Relaxed structures from a DFT study of the reaction O-H* + SiH3(NSi2H6) → O-SiH2(NSi2H6)* + H2 (first ligand exchange) on α-cristobalite SiO2(101) with 4.9 single silanols per nm²

They can include metastable forms, forms that only their symmetry keeps from distorting, and reference structures, such as a clean host or a free molecule. Many lattices were held, and may come from another functional. Learned potentials proposed many of the starting structures, and made any amorphous part.

A slab (25 H, 1 N, 64 O and 35 Si atoms), relaxed in r2SCAN+rVV10 with the first 40 atoms held:
125
Lattice="12.8567 0 0 -2.0524 12.6918 0 0 0 25" pbc="T T F"
H 7.08 2.814 6
H 3.353 5.987 6
H -0.375 9.16 6
H 8.755 12.333 6
H 1.73 0.184 6.474
H 10.859 3.357 6.474
H 7.132 6.53 6.474
H 3.405 9.703 6.474
O 5.86 1.102 7.332
O 2.133 4.275 7.332
O 11.262 7.448 7.332
O 7.535 10.621 7.332
Si 6.589 2.542 7.355
Si 2.862 5.715 7.355
Si -0.866 8.888 7.355
Si 8.264 12.061 7.355
Si 2.254 0.294 7.843
O 9.266 0.518 7.774
Si 11.383 3.467 7.843
O 5.539 3.691 7.774
Si 7.656 6.64 7.843
O 1.812 6.864 7.774
Si 3.929 9.813 7.843
O 10.942 10.037 7.774
O 0 2.816 7.898
O 9.129 5.989 7.898
O 5.402 9.162 7.898
O 1.675 12.335 7.898
Si 5.232 0.017 8.345
O 2.383 1.84 8.29
Si 1.505 3.19 8.345
O 11.512 5.013 8.29
Si 10.634 6.363 8.345
O 7.785 8.186 8.29
Si 6.907 9.536 8.345
O 4.058 11.358 8.29
O 7.806 2.577 8.414
O 4.078 5.75 8.414
O 0.351 8.923 8.414
O 9.48 12.096 8.414
Si 9.105 1.721 8.848
Si 10.778 11.238 8.848
O 10.411 2.672 8.867
Si 5.38 4.892 8.856
O 6.681 5.848 8.865
Si 1.65 8.066 8.855
O 2.954 9.02 8.866
O -0.775 12.193 8.868
O 5.274 0.64 9.831
O 1.526 3.812 9.835
O 10.67 7.017 9.818
O 6.908 10.18 9.825
O 8.901 1.149 10.343
O 10.555 10.65 10.335
O 5.203 4.315 10.356
O 1.448 7.504 10.357
O 9.237 5.329 11.212
Si 4.614 0.42 11.281
O 0.1 2.178 11.326
Si 0.889 3.592 11.296
Si 9.998 6.757 11.256
O 5.478 8.529 11.278
Si 6.259 9.948 11.284
O 1.727 11.722 11.281
O 3.619 1.658 11.582
O -0.125 4.804 11.624
O 8.964 7.947 11.596
O 5.255 11.16 11.642
Si 9.405 1.358 11.865
Si 5.698 4.535 11.887
Si 1.941 7.71 11.888
Si 11.069 10.837 11.856
O -0.315 10.214 12.037
O 10.867 0.697 12.064
O 7.174 3.927 12.123
O 3.406 7.074 12.099
O 9.564 2.922 12.244
O -1.668 12.402 12.249
O 5.798 6.102 12.253
O 2.062 9.272 12.283
O 5.756 0.408 12.423
Si 12.401 1.082 12.373
O 2.058 3.611 12.415
Si 8.723 4.297 12.36
O 11.155 6.786 12.387
Si 4.943 7.468 12.388
O 7.449 9.959 12.381
Si 1.209 10.638 12.373
Si 8.749 9.075 12.741
O 8.36 0.618 12.84
Si 3.394 2.754 12.755
Si -0.376 5.939 12.756
O 0.893 6.933 12.848
O 10.039 10.053 12.829
Si 5.057 12.285 12.801
O 4.664 3.745 12.851
O 8.953 4.995 13.816
O -0.229 1.743 13.856
O 5.073 8.104 13.873
O 1.42 11.223 13.876
H 1.347 12.175 14.025
H 9.864 4.979 14.147
O 3.161 1.969 14.165
O -0.746 5.232 14.179
H 5.962 8.265 14.214
O 8.419 8.363 14.169
H 8.717 7.453 14.292
O 4.965 11.642 14.279
H -0.268 4.43 14.413
H 4.261 11.007 14.449
H 2.243 1.959 14.46
H 12.273 1.244 14.605
H 8.352 11.584 14.578
H -0.823 9.344 14.914
H -1.163 11.759 14.873
Si -1.196 10.535 15.71
Si 8.887 11.635 15.962
H 11.608 0.277 16.101
N 10.033 10.393 16.311
H 10.17 7.769 16.515
H -0.231 10.689 16.827
H 7.772 11.581 16.933
H 8.077 8.836 17.146
Si 9.552 8.956 17.159
H 10.016 8.993 18.569

A slab (25 H, 1 N, 64 O and 35 Si atoms), relaxed in r2SCAN+rVV10 with the first 40 atoms held:
125
Lattice="12.8567 0 0 -2.0524 12.6918 0 0 0 25" pbc="T T F"
H 7.08 2.814 6
H 3.353 5.987 6
H -0.375 9.16 6
H 8.755 12.333 6
H 1.73 0.184 6.474
H 10.859 3.357 6.474
H 7.132 6.53 6.474
H 3.405 9.703 6.474
O 5.86 1.102 7.332
O 2.133 4.275 7.332
O 11.262 7.448 7.332
O 7.535 10.621 7.332
Si 6.589 2.542 7.355
Si 2.862 5.715 7.355
Si -0.866 8.888 7.355
Si 8.264 12.061 7.355
Si 2.254 0.294 7.843
O 9.266 0.518 7.774
Si 11.383 3.467 7.843
O 5.539 3.691 7.774
Si 7.656 6.64 7.843
O 1.812 6.864 7.774
Si 3.929 9.813 7.843
O 10.942 10.037 7.774
O 0 2.816 7.898
O 9.129 5.989 7.898
O 5.402 9.162 7.898
O 1.675 12.335 7.898
Si 5.232 0.017 8.345
O 2.383 1.84 8.29
Si 1.505 3.19 8.345
O 11.512 5.013 8.29
Si 10.634 6.363 8.345
O 7.785 8.186 8.29
Si 6.907 9.536 8.345
O 4.058 11.358 8.29
O 7.806 2.577 8.414
O 4.078 5.75 8.414
O 0.351 8.923 8.414
O 9.48 12.096 8.414
Si 9.102 1.719 8.847
O 10.411 2.669 8.868
Si 5.381 4.894 8.853
O 6.682 5.85 8.864
Si 1.651 8.066 8.851
O 2.953 9.022 8.867
Si 10.776 11.239 8.852
O -0.773 12.189 8.869
O 5.235 0.615 9.848
O 1.538 3.802 9.84
O 10.677 7.011 9.819
O 6.953 10.189 9.817
O 8.862 1.146 10.335
O 1.465 7.48 10.346
O 5.215 4.326 10.355
O 10.536 10.681 10.35
O 9.296 5.269 11.206
O 5.507 8.495 11.189
Si 4.633 0.389 11.33
O 0.168 2.095 11.292
Si 0.927 3.528 11.306
Si 10.033 6.71 11.261
Si 6.29 9.911 11.256
O 1.762 11.681 11.361
O 8.98 7.877 11.623
O 5.269 11.103 11.614
O 3.634 1.608 11.687
O -0.128 4.702 11.659
Si 9.408 1.308 11.847
Si 5.73 4.544 11.878
Si 1.971 7.661 11.874
Si 11.053 10.812 11.877
O 10.878 0.645 11.954
O -0.328 10.178 11.998
O 7.2 3.914 12.1
O 3.455 7.068 12.083
Si 12.389 1.051 12.347
O 9.569 2.861 12.268
O 5.862 6.111 12.253
Si 4.994 7.468 12.34
O 2.052 9.218 12.295
O 5.824 0.393 12.419
O 2.09 3.568 12.424
Si 8.752 4.253 12.355
O 11.205 6.738 12.376
O 7.454 9.898 12.379
Si 1.185 10.578 12.392
O -1.685 12.357 12.361
O 8.405 0.531 12.84
Si 3.446 2.761 12.818
O 4.684 3.796 12.844
Si -0.342 5.872 12.758
O 0.952 6.837 12.821
Si 8.753 9.015 12.756
O 10.038 9.997 12.84
Si 5.086 12.214 12.786
O 12.487 1.807 13.792
O 8.979 4.96 13.808
O 5.178 8.189 13.793
O 1.265 11.162 13.898
H 9.884 4.924 14.15
O -0.702 5.225 14.213
H 6.073 8.163 14.162
O 8.399 8.308 14.179
H 4.885 10.527 14.231
O 4.903 11.493 14.223
O 3.343 2.145 14.308
H 8.721 7.407 14.313
H 2.843 1.333 14.427
H -0.226 4.422 14.454
H 12.216 1.31 14.568
H -0.78 8.402 14.558
H -0.71 12.58 15.071
H 2.845 9.685 15.198
Si 1.779 10.692 15.395
H 1.376 0.328 15.675
H 1.091 7.437 15.747
Si -0.056 8.366 15.853
H 2.233 11.903 16.1
N 0.502 9.961 16.294
H -0.992 7.914 16.912
H -1.733 10.888 17.396
Si -0.28 10.712 17.65
H 0.333 12.039 17.887
H -0.132 9.877 18.866

A slab (25 H, 1 N, 64 O and 35 Si atoms), relaxed in r2SCAN+rVV10 with the first 40 atoms held:
125
Lattice="12.8567 0 0 -2.0524 12.6918 0 0 0 25" pbc="T T F"
H 7.08 2.814 6
H 3.353 5.987 6
H -0.375 9.16 6
H 8.755 12.333 6
H 1.73 0.184 6.474
H 10.859 3.357 6.474
H 7.132 6.53 6.474
H 3.405 9.703 6.474
O 5.86 1.102 7.332
O 2.133 4.275 7.332
O 11.262 7.448 7.332
O 7.535 10.621 7.332
Si 6.589 2.542 7.355
Si 2.862 5.715 7.355
Si -0.866 8.888 7.355
Si 8.264 12.061 7.355
Si 2.254 0.295 7.843
O 9.267 0.518 7.774
Si 11.383 3.467 7.843
O 5.539 3.691 7.774
Si 7.656 6.64 7.843
O 1.812 6.864 7.774
Si 3.929 9.813 7.843
O 10.941 10.037 7.774
O 0 2.816 7.898
O 9.129 5.989 7.898
O 5.402 9.162 7.898
O 1.675 12.335 7.898
Si 5.232 0.017 8.345
O 2.383 1.84 8.29
Si 1.505 3.19 8.345
O 11.512 5.013 8.29
Si 10.634 6.363 8.345
O 7.785 8.186 8.29
Si 6.907 9.536 8.345
O 4.058 11.358 8.29
O 7.806 2.577 8.414
O 4.078 5.75 8.414
O 0.351 8.923 8.414
O 9.481 12.096 8.414
Si 9.106 1.718 8.855
O 10.408 2.675 8.865
Si 5.378 4.892 8.854
O 6.681 5.848 8.866
Si 1.652 8.065 8.854
O 2.953 9.022 8.866
Si 10.78 11.238 8.851
O -0.773 12.194 8.866
O 5.254 0.664 9.822
O 1.52 3.831 9.824
O 10.642 7 9.828
O 6.921 10.187 9.818
O 10.585 10.658 10.347
O 8.914 1.138 10.351
O 5.185 4.318 10.353
O 1.464 7.49 10.353
O 0.033 2.192 11.242
O 5.461 8.528 11.239
O 1.738 11.705 11.239
Si 4.573 0.432 11.26
Si 0.832 3.601 11.261
O 9.176 5.359 11.265
Si 9.966 6.774 11.273
Si 6.239 9.949 11.255
O 3.553 1.641 11.583
O -0.174 4.823 11.584
O 8.956 7.993 11.599
O 5.217 11.157 11.581
Si 9.375 1.358 11.891
Si 5.649 4.535 11.892
Si 1.929 7.709 11.891
Si 11.059 10.887 11.879
O -0.323 10.287 12.131
O 10.844 0.749 12.157
O 7.116 3.92 12.152
O 3.401 7.106 12.154
O -1.685 12.456 12.236
O 9.492 2.926 12.251
O 5.77 6.103 12.259
O 2.048 9.278 12.255
O 5.725 0.453 12.397
Si 12.391 1.139 12.379
O 1.989 3.617 12.394
Si 8.662 4.304 12.395
O 11.13 6.802 12.4
Si 4.95 7.486 12.382
O 7.406 9.991 12.376
Si 1.224 10.659 12.371
Si 3.315 2.757 12.739
Si -0.403 5.935 12.743
Si 8.72 9.123 12.739
Si 4.992 12.271 12.739
O 8.317 0.573 12.834
O 4.584 3.756 12.832
O 0.87 6.93 12.834
O 10.014 10.094 12.831
O -0.22 1.811 13.844
O 5.194 8.176 13.839
O 1.463 11.332 13.842
O 8.879 4.958 13.867
O 4.632 11.536 14.149
H 0.691 1.765 14.173
O 2.959 2.025 14.151
H 9.789 4.978 14.196
O -0.746 5.204 14.157
H 6.104 8.126 14.172
O 8.325 8.431 14.159
H 2.378 11.297 14.162
H 3.375 1.176 14.336
H -0.359 4.335 14.319
H 5.025 10.67 14.315
H 8.873 7.705 14.489
H -0.334 9.184 14.779
H -1.189 11.478 14.914
H 8.726 11.244 15.083
H 10.097 7.09 15.725
Si -0.883 10.238 15.665
N 10.476 9.664 16.349
Si 9.123 10.749 16.425
H 0.115 10.541 16.72
Si 10.403 8.018 16.858
H 7.982 10.037 17.047
H 9.473 11.935 17.248
H -1.131 7.603 17.382
H 9.351 7.834 17.883

A slab (25 H, 1 N, 64 O and 35 Si atoms), relaxed in r2SCAN+rVV10 with the first 40 atoms held:
125
Lattice="12.8567 0 0 -2.0524 12.6918 0 0 0 25" pbc="T T F"
H 7.08 2.814 6
H 3.353 5.987 6
H -0.375 9.16 6
H 8.755 12.333 6
H 1.73 0.184 6.474
H 10.859 3.357 6.474
H 7.132 6.53 6.474
H 3.405 9.703 6.474
O 5.86 1.102 7.332
O 2.133 4.275 7.332
O 11.262 7.448 7.332
O 7.535 10.621 7.332
Si 6.589 2.542 7.355
Si 2.862 5.715 7.355
Si -0.866 8.888 7.355
Si 8.264 12.061 7.355
Si 2.254 0.295 7.843
O 9.267 0.518 7.774
Si 11.383 3.467 7.843
O 5.539 3.691 7.774
Si 7.656 6.64 7.843
O 1.812 6.864 7.774
Si 3.929 9.813 7.843
O 10.941 10.037 7.774
O 0 2.816 7.898
O 9.129 5.989 7.898
O 5.402 9.162 7.898
O 1.675 12.335 7.898
Si 5.232 0.017 8.345
O 2.383 1.84 8.29
Si 1.505 3.19 8.345
O 11.512 5.013 8.29
Si 10.634 6.363 8.345
O 7.785 8.186 8.29
Si 6.907 9.536 8.345
O 4.058 11.358 8.29
O 7.806 2.577 8.414
O 4.078 5.75 8.414
O 0.351 8.923 8.414
O 9.481 12.096 8.414
Si 9.106 1.719 8.855
O 10.408 2.675 8.866
Si 5.379 4.893 8.854
O 6.681 5.848 8.866
Si 1.653 8.065 8.853
O 2.953 9.023 8.865
Si 10.78 11.237 8.853
O -0.775 12.194 8.865
O 5.251 0.659 9.824
O 1.504 3.831 9.825
O 10.65 7.003 9.825
O 6.927 10.189 9.818
O 10.584 10.652 10.346
O 8.911 1.147 10.354
O 5.185 4.326 10.357
O 1.477 7.484 10.351
O 9.175 5.352 11.242
O 5.443 8.531 11.206
Si 6.233 9.948 11.248
O 1.683 11.731 11.232
Si 4.558 0.435 11.259
O 0.016 2.201 11.256
Si 0.821 3.607 11.267
Si 9.962 6.769 11.26
O 3.563 1.665 11.579
O -0.17 4.838 11.602
O 8.943 7.983 11.577
O 5.214 11.157 11.572
Si 9.361 1.36 11.898
Si 5.642 4.552 11.896
Si 1.927 7.735 11.888
Si 11.038 10.88 11.886
O 10.83 0.752 12.166
O 7.11 3.943 12.164
O 3.393 7.134 12.193
O 2.041 9.31 12.216
O -0.35 10.274 12.158
O -1.701 12.451 12.233
O 9.475 2.928 12.27
O 5.761 6.121 12.26
O 5.706 0.433 12.399
Si 12.379 1.137 12.387
O 1.986 3.618 12.389
Si 8.661 4.315 12.388
O 11.114 6.803 12.396
Si 4.948 7.509 12.373
O 7.385 9.965 12.383
Si 1.196 10.675 12.37
Si 3.316 2.769 12.74
Si -0.407 5.963 12.749
Si 8.708 9.099 12.731
Si 4.98 12.26 12.74
O 8.297 0.574 12.832
O 4.577 3.779 12.841
O 0.859 6.968 12.834
O 9.976 10.099 12.829
O 8.903 5.01 13.843
O 5.236 8.23 13.81
O 1.439 11.347 13.836
O -0.231 1.785 13.859
H 6.162 8.197 14.104
O 8.342 8.365 14.141
O 4.635 11.514 14.146
H 0.684 1.762 14.176
O 2.97 2.029 14.151
H 9.807 4.951 14.187
O -0.759 5.269 14.178
H 2.343 11.276 14.178
H 3.366 1.164 14.312
H 8.712 7.487 14.301
H 5.001 10.632 14.289
H -0.216 4.53 14.474
H 2.349 4.903 14.687
H 2.665 8.807 14.955
H 6.134 6.353 15.816
H 4.22 4.16 16.049
Si 3.015 5.021 16.008
H 1.038 7.354 15.995
Si 2.389 7.952 16.137
N 3.526 6.653 16.282
Si 5.163 6.972 16.753
H 5.359 8.443 16.77
H 2.046 4.56 17.037
H 2.424 8.818 17.342
H 5.443 6.438 18.11

A slab (25 H, 1 N, 64 O and 35 Si atoms), relaxed in r2SCAN+rVV10 with the first 40 atoms held:
125
Lattice="12.8567 0 0 -2.0524 12.6918 0 0 0 25" pbc="T T F"
H 7.08 2.814 6
H 3.353 5.987 6
H -0.375 9.16 6
H 8.755 12.333 6
H 1.73 0.184 6.474
H 10.859 3.357 6.474
H 7.132 6.53 6.474
H 3.405 9.703 6.474
O 5.86 1.102 7.332
O 2.133 4.275 7.332
O 11.262 7.448 7.332
O 7.535 10.621 7.332
Si 6.589 2.542 7.355
Si 2.862 5.715 7.355
Si -0.866 8.888 7.355
Si 8.264 12.061 7.355
Si 2.254 0.295 7.843
O 9.267 0.518 7.774
Si 11.383 3.467 7.843
O 5.539 3.691 7.774
Si 7.656 6.64 7.843
O 1.812 6.864 7.774
Si 3.929 9.813 7.843
O 10.941 10.037 7.774
O 0 2.816 7.898
O 9.129 5.989 7.898
O 5.402 9.162 7.898
O 1.675 12.335 7.898
Si 5.232 0.017 8.345
O 2.383 1.84 8.29
Si 1.505 3.19 8.345
O 11.512 5.013 8.29
Si 10.634 6.363 8.345
O 7.785 8.186 8.29
Si 6.907 9.536 8.345
O 4.058 11.358 8.29
O 7.806 2.577 8.414
O 4.078 5.75 8.414
O 0.351 8.923 8.414
O 9.481 12.096 8.414
Si 9.105 1.718 8.853
O 10.407 2.675 8.866
Si 5.378 4.892 8.855
O 6.68 5.848 8.866
Si 1.651 8.065 8.855
O 2.954 9.021 8.866
Si 10.782 11.238 8.852
O -0.774 12.196 8.865
O 5.252 0.668 9.819
O 1.527 3.832 9.824
O 10.631 7.006 9.824
O 6.922 10.177 9.824
O 8.909 1.132 10.346
O 5.184 4.32 10.355
O 1.456 7.501 10.359
O 10.603 10.658 10.351
Si 4.559 0.428 11.25
O 0.012 2.21 11.23
O 5.447 8.525 11.24
O 1.718 11.702 11.213
Si 0.833 3.607 11.257
O 9.148 5.374 11.256
Si 9.951 6.781 11.267
Si 6.232 9.943 11.259
O 3.54 1.637 11.574
O -0.163 4.837 11.574
O 8.96 8.012 11.606
O 5.213 11.155 11.576
Si 9.364 1.36 11.884
Si 5.636 4.534 11.898
Si 1.913 7.723 11.899
Si 11.055 10.908 11.888
O 10.834 0.755 12.155
O 9.481 2.932 12.23
O 7.105 3.927 12.165
O 3.382 7.115 12.165
O -0.336 10.304 12.19
O -1.684 12.483 12.217
O 5.748 6.102 12.269
O 2.031 9.291 12.267
O 5.712 0.447 12.386
Si 12.379 1.156 12.368
O 1.981 3.607 12.398
Si 8.654 4.31 12.387
O 11.118 6.792 12.386
Si 4.933 7.489 12.387
O 7.385 9.978 12.394
Si 1.218 10.68 12.377
Si 3.307 2.742 12.739
Si -0.413 5.938 12.737
Si 8.721 9.138 12.75
Si 4.982 12.271 12.732
O 8.304 0.578 12.828
O 4.572 3.747 12.832
O 0.849 6.947 12.845
O 9.987 10.143 12.834
O -0.236 1.831 13.833
O 5.177 8.184 13.842
O 1.497 11.399 13.816
O 8.903 4.955 13.859
O 2.963 1.997 14.146
O -0.766 5.19 14.143
H 2.421 11.368 14.116
O 4.62 11.537 14.142
H 0.668 1.762 14.176
H 9.819 4.937 14.172
H 6.082 8.126 14.183
O 8.363 8.449 14.18
H 3.318 1.109 14.283
H -0.373 4.323 14.3
H 4.984 10.656 14.297
H 8.919 7.726 14.491
H 11.33 8.029 14.721
H -1.046 11.998 14.958
H 2.28 9.387 15.739
H 10.106 10.614 15.968
Si -0.9 8.186 16.058
Si -1.376 11.15 16.13
H 0.252 7.262 16.181
N -0.303 9.796 16.273
Si 1.359 10.023 16.714
H 1.626 11.482 16.769
H 10.93 7.832 17.072
H -1.315 12.003 17.342
H 1.639 9.434 18.047

A slab (25 H, 1 N, 64 O and 35 Si atoms), relaxed in r2SCAN+rVV10 with the first 40 atoms held:
125
Lattice="12.8567 0 0 -2.0524 12.6918 0 0 0 25" pbc="T T F"
H 7.08 2.814 6
H 3.353 5.987 6
H -0.375 9.16 6
H 8.755 12.333 6
H 1.73 0.184 6.474
H 10.859 3.357 6.474
H 7.132 6.53 6.474
H 3.405 9.703 6.474
O 5.86 1.102 7.332
O 2.133 4.275 7.332
O 11.262 7.448 7.332
O 7.535 10.621 7.332
Si 6.589 2.542 7.355
Si 2.862 5.715 7.355
Si -0.866 8.888 7.355
Si 8.264 12.061 7.355
Si 2.254 0.294 7.843
O 9.266 0.518 7.774
Si 11.383 3.467 7.843
O 5.539 3.691 7.774
Si 7.656 6.64 7.843
O 1.812 6.864 7.774
Si 3.929 9.813 7.843
O 10.942 10.037 7.774
O 0 2.816 7.898
O 9.129 5.989 7.898
O 5.402 9.162 7.898
O 1.675 12.335 7.898
Si 5.232 0.017 8.345
O 2.383 1.84 8.29
Si 1.505 3.19 8.345
O 11.512 5.013 8.29
Si 10.634 6.363 8.345
O 7.785 8.186 8.29
Si 6.907 9.536 8.345
O 4.058 11.358 8.29
O 7.806 2.577 8.414
O 4.078 5.75 8.414
O 0.351 8.923 8.414
O 9.48 12.096 8.414
Si 9.101 1.719 8.848
O 10.41 2.668 8.868
Si 5.381 4.894 8.853
O 6.682 5.851 8.865
Si 1.651 8.065 8.855
O 2.954 9.02 8.866
Si 10.779 11.239 8.855
O -0.773 12.192 8.867
O 5.241 0.635 9.838
O 1.54 3.801 9.838
O 10.666 7.005 9.823
O 6.949 10.184 9.818
O 8.848 1.148 10.335
O 5.21 4.333 10.357
O 1.457 7.493 10.355
O 10.569 10.683 10.358
O 9.268 5.277 11.219
O 5.471 8.497 11.183
Si 6.262 9.91 11.244
Si 4.591 0.397 11.296
O 0.104 2.129 11.276
Si 0.897 3.544 11.292
Si 10.01 6.717 11.264
O 1.736 11.679 11.285
O 3.596 1.617 11.649
O -0.128 4.753 11.613
O 8.955 7.889 11.613
O 5.24 11.108 11.583
Si 9.371 1.314 11.855
Si 5.696 4.551 11.888
Si 1.935 7.691 11.892
Si 11.037 10.846 11.9
O 10.84 0.662 11.982
O 7.167 3.936 12.135
O 3.415 7.091 12.121
O -0.345 10.232 12.112
O 9.521 2.865 12.283
O 5.813 6.119 12.271
Si 4.959 7.484 12.348
O 2.038 9.255 12.285
O 5.76 0.379 12.416
Si 12.352 1.092 12.36
O 2.048 3.561 12.425
Si 8.724 4.267 12.374
O 11.173 6.751 12.388
O 7.413 9.9 12.381
Si 1.19 10.626 12.396
O -1.724 12.396 12.36
Si 8.725 9.027 12.744
O 8.348 0.528 12.831
Si 3.406 2.752 12.801
O 4.643 3.788 12.836
Si -0.366 5.882 12.751
O 0.9 6.884 12.84
O 10 10.016 12.826
Si 5.033 12.21 12.755
O 12.472 1.849 13.794
O 8.971 4.97 13.825
O 5.175 8.226 13.79
O 1.316 11.279 13.881
H 9.886 4.94 14.146
H 6.075 8.172 14.148
O -0.724 5.159 14.168
O 8.371 8.321 14.171
H 4.925 10.5 14.187
H 2.206 11.453 14.213
O 4.789 11.458 14.177
O 3.318 2.105 14.279
H -0.347 4.281 14.312
H 8.706 7.427 14.312
H 2.75 1.336 14.401
H 8.383 11.797 14.377
H 12.24 1.337 14.597
H 11.045 10.923 15.272
H 1.605 0.201 15.725
Si 8.293 12.302 15.763
H 9.322 0.675 15.875
N 11.879 0.347 16.201
Si -1.578 12.058 16.192
H 11.298 2.907 16.531
H 7.957 11.183 16.678
Si 11.824 1.733 17.267
H -1.26 11.555 17.551
H 0.353 2.001 17.719
H 10.956 1.472 18.44

A slab (16 H, 64 O and 32 Si atoms), relaxed in r2SCAN+rVV10 with the first 40 atoms held:
112
Lattice="12.8567 0 0 -2.0524 12.6918 0 0 0 25" pbc="T T F"
H 7.08 2.814 6
H 3.353 5.987 6
H -0.375 9.16 6
H 8.755 12.333 6
H 1.73 0.184 6.474
H 10.859 3.357 6.474
H 7.132 6.53 6.474
H 3.405 9.703 6.474
O 5.86 1.102 7.332
O 2.133 4.275 7.332
O 11.262 7.448 7.332
O 7.535 10.621 7.332
Si 6.589 2.542 7.355
Si 2.862 5.715 7.355
Si -0.866 8.888 7.355
Si 8.264 12.061 7.355
Si 2.254 0.294 7.843
O 9.266 0.518 7.774
Si 11.383 3.467 7.843
O 5.539 3.691 7.774
Si 7.656 6.64 7.843
O 1.812 6.864 7.774
Si 3.929 9.813 7.843
O 10.942 10.037 7.774
O 0 2.816 7.898
O 9.129 5.989 7.898
O 5.402 9.162 7.898
O 1.675 12.335 7.898
Si 5.232 0.017 8.345
O 2.383 1.84 8.29
Si 1.505 3.19 8.345
O 11.512 5.013 8.29
Si 10.634 6.363 8.345
O 7.785 8.186 8.29
Si 6.907 9.536 8.345
O 4.058 11.358 8.29
O 7.806 2.577 8.414
O 4.078 5.75 8.414
O 0.351 8.923 8.414
O 9.48 12.096 8.414
Si 9.105 1.719 8.855
O 10.409 2.674 8.867
Si 5.378 4.893 8.855
O 6.681 5.848 8.866
Si 1.651 8.066 8.854
O 2.954 9.021 8.866
Si 10.78 11.239 8.854
O -0.773 12.194 8.866
O 5.252 0.659 9.824
O 1.524 3.83 9.825
O 10.652 7.004 9.824
O 6.926 10.177 9.824
O 8.908 1.15 10.355
O 5.183 4.325 10.356
O 1.456 7.498 10.355
O 10.586 10.669 10.355
O 0.043 2.177 11.234
O 9.179 5.344 11.232
O 5.451 8.516 11.229
O 1.719 11.693 11.226
Si 4.564 0.416 11.257
Si 0.838 3.59 11.261
Si 9.966 6.761 11.259
Si 6.239 9.933 11.257
O 3.548 1.629 11.581
O -0.174 4.807 11.583
O 8.948 7.973 11.584
O 5.22 11.143 11.582
Si 9.365 1.361 11.896
Si 5.639 4.536 11.898
Si 1.912 7.714 11.896
Si 11.041 10.883 11.896
O 10.838 0.758 12.154
O 7.112 3.935 12.156
O 3.384 7.111 12.158
O -0.344 10.281 12.16
O 9.479 2.926 12.277
O 5.751 6.102 12.28
O 2.027 9.28 12.274
O -1.702 12.45 12.274
O 5.717 0.431 12.393
Si 12.385 1.143 12.382
O 1.991 3.606 12.397
Si 8.66 4.314 12.382
O 11.12 6.783 12.393
Si 4.933 7.489 12.381
O 7.392 9.954 12.393
Si 1.204 10.665 12.379
Si 3.316 2.74 12.741
Si -0.411 5.92 12.74
Si 8.715 9.088 12.739
Si 4.988 12.257 12.739
O 8.308 0.566 12.831
O 4.582 3.743 12.833
O 0.854 6.924 12.834
O 9.983 10.09 12.831
O -0.237 1.843 13.836
O 8.899 5.016 13.835
O 5.173 8.197 13.832
O 1.447 11.371 13.83
O 4.643 11.519 14.149
H 0.668 1.793 14.179
O 2.974 1.999 14.151
H 9.805 4.966 14.173
O -0.76 5.184 14.151
H 6.081 8.149 14.167
O 8.365 8.355 14.151
H 2.355 11.324 14.164
H 3.314 1.104 14.276
H -0.39 4.306 14.302
H 8.731 7.475 14.3
H 4.989 10.627 14.279

A slab (23 H, 1 N, 64 O and 35 Si atoms), relaxed in r2SCAN+rVV10 with the first 40 atoms held:
123
Lattice="12.8567 0 0 -2.0524 12.6918 0 0 0 25" pbc="T T F"
H 7.08 2.814 6
H 3.353 5.987 6
H -0.375 9.16 6
H 8.755 12.333 6
H 1.73 0.184 6.474
H 10.859 3.357 6.474
H 7.132 6.53 6.474
H 3.405 9.703 6.474
O 5.86 1.102 7.332
O 2.133 4.275 7.332
O 11.262 7.448 7.332
O 7.535 10.621 7.332
Si 6.589 2.542 7.355
Si 2.862 5.715 7.355
Si -0.866 8.888 7.355
Si 8.264 12.061 7.355
Si 2.254 0.295 7.843
O 9.267 0.518 7.774
Si 11.383 3.467 7.843
O 5.539 3.691 7.774
Si 7.656 6.64 7.843
O 1.812 6.864 7.774
Si 3.929 9.813 7.843
O 10.941 10.037 7.774
O 0 2.816 7.898
O 9.129 5.989 7.898
O 5.402 9.162 7.898
O 1.675 12.335 7.898
Si 5.232 0.017 8.345
O 2.383 1.84 8.29
Si 1.505 3.19 8.345
O 11.512 5.013 8.29
Si 10.634 6.363 8.345
O 7.785 8.186 8.29
Si 6.907 9.536 8.345
O 4.058 11.358 8.29
O 7.806 2.577 8.414
O 4.078 5.75 8.414
O 0.351 8.923 8.414
O 9.481 12.096 8.414
Si 10.777 11.238 8.849
Si 9.108 1.72 8.852
O 10.409 2.677 8.863
Si 5.379 4.894 8.853
O 6.681 5.849 8.865
Si 1.65 8.065 8.855
O 2.953 9.021 8.867
O -0.772 12.189 8.867
O 5.241 0.616 9.848
O 1.536 3.833 9.822
O 10.662 7.018 9.816
O 6.925 10.179 9.823
O 10.546 10.662 10.339
O 8.931 1.151 10.351
O 5.191 4.327 10.356
O 1.451 7.491 10.355
O 0.116 2.132 11.229
O 9.194 5.34 11.199
Si 9.979 6.756 11.247
O 5.439 8.526 11.221
Si 4.603 0.396 11.314
Si 0.868 3.567 11.26
Si 6.243 9.935 11.261
O 1.723 11.692 11.331
O 3.607 1.628 11.64
O -0.172 4.758 11.59
O 8.955 7.954 11.589
O 5.24 11.153 11.6
Si 9.412 1.377 11.883
Si 5.673 4.551 11.888
Si 1.917 7.68 11.896
Si 11.036 10.843 11.869
O 10.882 0.761 12.133
O 7.142 3.936 12.138
O 3.394 7.079 12.133
O -0.359 10.186 12.057
O 9.532 2.945 12.256
O 5.787 6.119 12.262
O 2.021 9.241 12.306
O -1.667 12.401 12.273
O 5.763 0.401 12.439
Si 12.436 1.106 12.374
O 2.025 3.609 12.39
Si 8.691 4.317 12.36
O 11.139 6.759 12.374
Si 4.936 7.487 12.367
O 7.399 9.929 12.39
Si 1.163 10.607 12.395
Si -0.409 5.882 12.734
Si 8.718 9.068 12.743
O 8.351 0.614 12.825
Si 3.358 2.772 12.761
O 4.622 3.776 12.844
O 0.868 6.873 12.834
O 9.983 10.072 12.826
Si 5.066 12.261 12.778
O -0.181 1.804 13.829
O 8.926 5.033 13.808
O 5.138 8.195 13.822
O 1.303 11.251 13.872
O -0.777 5.152 14.144
H 0.724 1.753 14.172
O 2.995 2.101 14.202
H 9.831 4.982 14.152
H 6.043 8.202 14.167
O 8.385 8.336 14.16
O 4.947 11.554 14.226
H -0.41 4.273 14.299
H 8.712 7.434 14.276
H 4.827 10.598 14.254
H 3.571 1.407 14.535
H 11.294 8.158 14.762
H 2.67 7.627 15.129
H -1.608 10.499 15.413
Si 1.457 10.742 15.429
Si -1.083 9.153 15.749
N 0.653 9.256 15.718
H 2.886 10.522 15.74
H 0.666 6.69 16.146
Si 1.595 7.844 16.123
H 0.897 11.849 16.236
H 11.289 8.747 17.091
H 2.215 7.987 17.464
